Relaxed structures from a DFT study of atomic H adsorbed on Al/Ni-terminated NiAl(110) precovered with 6.4 Al(CH3) per nm²

They can include metastable forms and reference structures, such as a clean host or a free molecule. Learned potentials proposed many of the starting structures, and made any amorphous part.

A slab (Al38C6H19Ni32), relaxed in rev-vdW-DF2 with the first 32 atoms held:
95
Lattice="9.9787 0 0 -3.3262 9.408 0 0 0 22.5" pbc="T T F"
Ni 0 0 6
Al 2.495 0 6
Ni 4.989 0 6
Al 7.484 0 6
Al -0.832 2.352 6
Ni 1.663 2.352 6
Al 4.158 2.352 6
Ni 6.652 2.352 6
Ni -1.663 4.704 6
Al 0.832 4.704 6
Ni 3.326 4.704 6
Al 5.821 4.704 6
Al -2.495 7.056 6
Ni 0 7.056 6
Al 2.495 7.056 6
Ni 4.989 7.056 6
Al 0.832 1.176 8.037
Ni 3.326 1.176 8.037
Al 5.821 1.176 8.037
Ni 8.316 1.176 8.037
Ni 0 3.528 8.037
Al 2.495 3.528 8.037
Ni 4.989 3.528 8.037
Al 7.484 3.528 8.037
Al -0.832 5.88 8.037
Ni 1.663 5.88 8.037
Al 4.158 5.88 8.037
Ni 6.653 5.88 8.037
Ni -1.663 8.232 8.037
Al 0.832 8.232 8.037
Ni 3.326 8.232 8.037
Al 5.821 8.232 8.037
Al -2.492 7.054 10.008
Al 4.164 9.404 10.008
Ni 0.003 0.012 10.055
Al 2.513 0.028 10.062
Ni 4.997 0.009 10.076
Ni 6.647 2.342 10.076
Al -0.825 2.362 10.078
Ni 1.661 2.37 10.094
Al 4.149 2.358 10.105
Ni -1.659 4.695 10.071
Al 0.823 4.71 10.108
Ni 3.308 4.699 10.093
Al 5.8 4.678 10.062
Al 2.488 7.046 10.077
Ni 4.979 7.049 10.055
Ni 0.01 7.054 10.07
Ni 6.662 5.897 11.972
Ni -1.676 8.218 11.971
Ni 8.289 1.088 12.053
Al 0.823 1.16 12.095
Al 5.804 1.188 12.107
Al 2.482 3.537 12.119
Al 7.485 3.517 12.089
Al -0.884 5.917 12.134
Al 4.17 5.893 12.093
Al 0.844 8.235 12.088
Al 5.887 8.185 12.14
Ni 3.4 8.287 12.052
Ni -0.043 3.522 12.239
Ni 1.654 5.922 12.239
Ni 3.32 1.135 12.262
Ni 5.024 3.547 12.261
H 7.359 0.088 13.027
Al 9.091 2.202 14.001
Al 5.969 4.904 13.984
Al 2.619 7.158 14
Al -0.968 9.198 13.984
Al 4.102 2.39 14.101
Al 0.783 4.738 14.091
C 8.802 1.778 15.903
C 6.296 5.226 15.9
C 2.931 7.575 15.901
C -1.15 8.764 15.897
H 8.491 0.726 16.004
H 7.18 5.872 16.019
H -1.408 7.699 16.008
H 3.853 8.169 16.002
C 4.03 2.442 16.078
C 0.62 4.855 16.062
H 8.009 2.406 16.341
H 2.103 8.167 16.323
H -0.339 4.441 16.41
H 5.442 5.741 16.369
H 0.682 5.897 16.407
H -1.957 9.351 16.366
H -0.267 1.925 16.505
H 4.865 1.862 16.508
H 3.095 2.008 16.461
H 4.112 3.47 16.46
H 6.474 4.295 16.458
H 3.038 6.669 16.516
H -0.225 8.952 16.463
H 1.425 4.291 16.561

A slab (Al38C6H19Ni32), relaxed in rev-vdW-DF2 with the first 32 atoms held:
95
Lattice="9.9787 0 0 -3.3262 9.408 0 0 0 22.5" pbc="T T F"
Ni 0 0 6
Al 2.495 0 6
Ni 4.989 0 6
Al 7.484 0 6
Al -0.832 2.352 6
Ni 1.663 2.352 6
Al 4.158 2.352 6
Ni 6.652 2.352 6
Ni -1.663 4.704 6
Al 0.832 4.704 6
Ni 3.326 4.704 6
Al 5.821 4.704 6
Al -2.495 7.056 6
Ni 0 7.056 6
Al 2.495 7.056 6
Ni 4.989 7.056 6
Al 0.832 1.176 8.037
Ni 3.326 1.176 8.037
Al 5.821 1.176 8.037
Ni 8.316 1.176 8.037
Ni 0 3.528 8.037
Al 2.495 3.528 8.037
Ni 4.989 3.528 8.037
Al 7.484 3.528 8.037
Al -0.832 5.88 8.037
Ni 1.663 5.88 8.037
Al 4.158 5.88 8.037
Ni 6.653 5.88 8.037
Ni -1.663 8.232 8.037
Al 0.832 8.232 8.037
Ni 3.326 8.232 8.037
Al 5.821 8.232 8.037
Al -2.493 7.053 10.008
Al 4.165 9.405 10.008
Ni 0.004 0.013 10.059
Al 2.512 0.026 10.061
Ni 4.998 0.01 10.068
Ni 6.648 2.343 10.073
Al -0.825 2.362 10.078
Ni 1.66 2.365 10.091
Al 4.151 2.358 10.103
Ni -1.655 4.698 10.077
Al 0.825 4.708 10.109
Ni 3.313 4.702 10.091
Al 5.802 4.679 10.063
Ni 0.006 7.048 10.072
Al 2.487 7.046 10.076
Ni 4.978 7.049 10.059
Ni 6.664 5.899 11.975
Ni -1.68 8.214 11.97
Ni 8.291 1.088 12.055
Al 0.821 1.161 12.106
Al 5.803 1.188 12.102
Al 2.492 3.53 12.101
Al 7.481 3.519 12.083
Al 4.163 5.898 12.106
Al 0.84 8.238 12.068
Al 5.886 8.186 12.144
Ni 3.404 8.285 12.051
Ni -0.043 3.524 12.239
Al -0.878 5.914 12.16
Ni 1.651 5.924 12.237
Ni 3.317 1.131 12.26
Ni 5.025 3.551 12.261
H 7.35 0.093 13.025
Al 9.054 2.23 14.001
Al 5.975 4.903 13.985
Al 2.561 7.202 13.998
Al -0.949 9.178 13.981
Al 4.101 2.391 14.098
Al 0.877 4.674 14.089
C 8.71 1.853 15.905
C 6.269 5.249 15.902
C 2.734 7.726 15.89
C -1.12 8.696 15.884
H 3.005 8.792 15.946
H 7.927 1.084 15.997
H 7.021 6.044 16.025
H -1.154 7.598 15.971
C 4.064 2.398 16.076
C 0.93 4.648 16.07
H -2.057 9.088 16.314
H -0.366 1.47 16.409
H 6.62 4.353 16.436
H 5.344 5.588 16.396
H 3.525 7.156 16.402
H 1.798 7.58 16.448
H 4.845 1.728 16.474
H 3.095 2.044 16.461
H 8.381 2.749 16.452
H 4.245 3.401 16.488
H 0.835 3.628 16.47
H 1.863 5.078 16.461
H 0.094 5.242 16.478
H -0.285 9.062 16.498

A slab (Al38C6H19Ni32), relaxed in rev-vdW-DF2 with the first 32 atoms held:
95
Lattice="9.9787 0 0 -3.3262 9.408 0 0 0 22.5" pbc="T T F"
Ni 0 0 6
Al 2.495 0 6
Ni 4.989 0 6
Al 7.484 0 6
Al -0.832 2.352 6
Ni 1.663 2.352 6
Al 4.158 2.352 6
Ni 6.652 2.352 6
Ni -1.663 4.704 6
Al 0.832 4.704 6
Ni 3.326 4.704 6
Al 5.821 4.704 6
Al -2.495 7.056 6
Ni 0 7.056 6
Al 2.495 7.056 6
Ni 4.989 7.056 6
Al 0.832 1.176 8.037
Ni 3.326 1.176 8.037
Al 5.821 1.176 8.037
Ni 8.316 1.176 8.037
Ni 0 3.528 8.037
Al 2.495 3.528 8.037
Ni 4.989 3.528 8.037
Al 7.484 3.528 8.037
Al -0.832 5.88 8.037
Ni 1.663 5.88 8.037
Al 4.158 5.88 8.037
Ni 6.653 5.88 8.037
Ni -1.663 8.232 8.037
Al 0.832 8.232 8.037
Ni 3.326 8.232 8.037
Al 5.821 8.232 8.037
Ni 4.986 0.003 10.042
Al 7.485 0.002 10.016
Ni -3.323 9.407 10.048
Al -0.832 9.407 10.008
Al -0.822 2.382 10.058
Ni 1.674 2.363 10.075
Al 4.17 2.357 10.078
Ni 6.649 2.369 10.084
Ni -1.666 4.717 10.098
Al 0.831 4.703 10.11
Ni 3.328 4.692 10.086
Al 5.821 4.705 10.104
Ni -0.013 7.041 10.076
Al 2.482 7.028 10.054
Ni 4.993 7.044 10.08
Al 7.471 7.051 10.08
Ni 8.311 1.167 11.984
Ni 3.332 8.244 11.977
Ni 3.303 1.112 12.056
Al 5.869 1.118 12.138
Al 0.815 1.175 12.076
Al 2.48 3.523 12.107
Al 7.455 3.548 12.108
Al -0.806 5.881 12.119
Al 4.175 5.868 12.093
Al 0.844 8.236 12.067
Ni -1.645 8.296 12.06
Al 5.772 8.288 12.148
Ni 4.969 3.435 12.236
Ni 6.675 5.973 12.24
Ni -0.032 3.468 12.26
Ni 1.692 5.943 12.253
H 2.45 0.033 13.018
Al 4.067 2.207 14.016
Al 8.965 2.175 13.995
Al -2.379 7.179 14.02
Al 2.658 7.253 13.988
Al 0.868 4.683 14.084
Al 5.78 4.731 14.062
C 3.859 1.746 15.918
C 8.743 1.802 15.915
C -2.105 7.597 15.924
C 2.796 7.683 15.904
H 3.431 0.735 16.009
C 5.661 4.779 16.043
H -1.27 8.307 16.036
H 3.219 8.692 16.026
H 7.926 1.08 16.066
C 0.979 4.647 16.062
H -0.316 1.362 16.336
H 4.827 1.754 16.444
H 3.187 2.444 16.441
H 4.681 4.423 16.395
H 1.965 4.987 16.411
H 5.814 5.793 16.44
H 3.447 6.975 16.44
H 1.809 7.665 16.392
H 6.974 8.068 16.355
H 8.512 2.709 16.495
H 0.804 3.639 16.465
H 6.426 4.126 16.494
H 0.226 5.32 16.507
H -1.878 6.703 16.524

A slab (Al38C6H18Ni32), relaxed in rev-vdW-DF2 with the first 32 atoms held:
94
Lattice="9.9787 0 0 -3.3262 9.408 0 0 0 22.5" pbc="T T F"
Ni 0 0 6
Al 2.495 0 6
Ni 4.989 0 6
Al 7.484 0 6
Al -0.832 2.352 6
Ni 1.663 2.352 6
Al 4.158 2.352 6
Ni 6.652 2.352 6
Ni -1.663 4.704 6
Al 0.832 4.704 6
Ni 3.326 4.704 6
Al 5.821 4.704 6
Al -2.495 7.056 6
Ni 0 7.056 6
Al 2.495 7.056 6
Ni 4.989 7.056 6
Al 0.832 1.176 8.037
Ni 3.326 1.176 8.037
Al 5.821 1.176 8.037
Ni 8.316 1.176 8.037
Ni 0 3.528 8.037
Al 2.495 3.528 8.037
Ni 4.989 3.528 8.037
Al 7.484 3.528 8.037
Al -0.832 5.88 8.037
Ni 1.663 5.88 8.037
Al 4.158 5.88 8.037
Ni 6.653 5.88 8.037
Ni -1.663 8.232 8.037
Al 0.832 8.232 8.037
Ni 3.326 8.232 8.037
Al 5.821 8.232 8.037
Ni 0.008 0.012 10.045
Ni 4.981 7.045 10.044
Al 7.477 7.061 10.012
Al 4.163 9.404 10.013
Al 2.512 0.027 10.064
Ni 4.993 0.009 10.074
Al 4.164 2.348 10.119
Ni 6.645 2.345 10.074
Al -0.815 2.376 10.064
Ni 1.675 2.373 10.08
Ni -1.661 4.708 10.065
Al 0.822 4.71 10.116
Ni 3.31 4.686 10.08
Al 5.801 4.678 10.064
Al 2.478 7.032 10.064
Ni -0.003 7.053 10.065
Ni 8.319 1.13 11.976
Ni 6.645 5.926 11.973
Ni -1.709 8.224 11.973
Ni 3.371 8.244 11.976
Al 0.833 1.171 12.084
Al 2.485 3.534 12.118
Al 7.487 3.526 12.076
Al -0.894 5.924 12.142
Al 4.163 5.88 12.083
Al 0.835 8.23 12.076
Al 5.878 1.136 12.173
Ni -0.047 3.522 12.249
Al 5.821 8.232 12.196
Ni 3.339 1.132 12.253
Ni 5.035 3.531 12.253
Ni 1.653 5.926 12.25
Al 9.023 2.137 13.975
Al 5.975 4.9 13.975
Al 2.657 7.244 13.975
Al -0.963 9.197 13.976
Al 4.115 2.383 14.096
Al 0.786 4.735 14.093
C 8.793 1.762 15.896
C 6.313 5.218 15.889
C 2.936 7.581 15.896
C -1.14 8.767 15.89
H 8.494 0.711 16.033
H 7.218 5.835 16.004
H -1.394 7.701 16.003
H 3.837 8.198 16.035
C 4.023 2.45 16.071
C 0.633 4.836 16.062
H 8.009 2.396 16.338
H 2.085 8.125 16.337
H 3.08 2.026 16.448
H 4.109 3.481 16.447
H -0.335 4.442 16.404
H 5.478 5.765 16.356
H 0.72 5.875 16.416
H -1.949 9.351 16.358
H -0.259 1.933 16.466
H 4.848 1.866 16.514
H 6.46 4.285 16.453
H 3.066 6.649 16.467
H -0.216 8.961 16.454
H 1.425 4.248 16.555
